Crystal record: Sr2GdO4 (Pbam)

The starting structure is a guess, made by putting other elements into another crystal's structure, and relaxing or resizing it with learned potentials.

Method
PBEsol: plane-wave DFT (our DFT code), gave the structure
MACE-MPA-0: machine-learned potential, relaxed for itself

Computing times, on virtual CPUs of a shared Intel Xeon server
Method | k-points | One run
PBEsol (our DFT code) | 5×3×9 | 2 min on 1 CPU
OFR2 (VASP) | 5×3×9 | not given
HSEsol (our DFT code) | 3×2×5 | 3.5 min on 2 CPUs
HSE06 (our DFT code) | 5×3×9 | 2 min on 12 CPUs
MACE-MPA-0 | n/a | under 1 s on 1 CPU
One run is the wall time to compute the 14-atom cell from scratch, at fixed geometry with those k-points, plus any analysis of its bands, orbitals and charges, which differs between methods.

PBEsol often misses the gap of magnetic compounds like this one. PBEsol: Without U the 4f levels lie too near the Fermi level. The density of states is a broadened average over interpolated bands, and can be 20% or more from the value at the Fermi level itself. Bulk Sr2GdO4 was computed with parallel spins. At its relaxed geometry under PBEsol, the lower of two antiparallel starts ends about 20 meV per magnetic atom higher, and no other order was tried.

Structure
The crystal is orthorhombic, Pbam (No. 55), with a = 6.122 Å, b = 10.049 Å, c = 3.566 Å. Its sites are O 4g (0.227, 0.0466, 0), 4h (0.357, 0.3025, 1/2); Sr 4g (0.068, 0.3212, 0); Gd 2b (0, 0, 1/2).

Properties
Property | PBEsol | MACE-MPA-0
Formation energy (eV/atom) | −2.840 | −2.906
Spin moment per atom (μB) | 0.86 | n/a
Volume per atom (Å³) | 15.67 | 16.62
Bulk modulus (GPa) | 99 | 87
Density of states within 0.4 eV of E_F (states/eV per atom) | 0.42 | n/a
Shear modulus (GPa) | 43 | 39
Debye temperature from elasticity (K) | 358 | 341
Highest phonon at Γ (cm⁻¹) | 485 | 441

It has no band gap in PBEsol, and the states at the Fermi level are mainly O p.

Stability
At 0 K, PBEsol finds no imaginary vibration at the zone centre.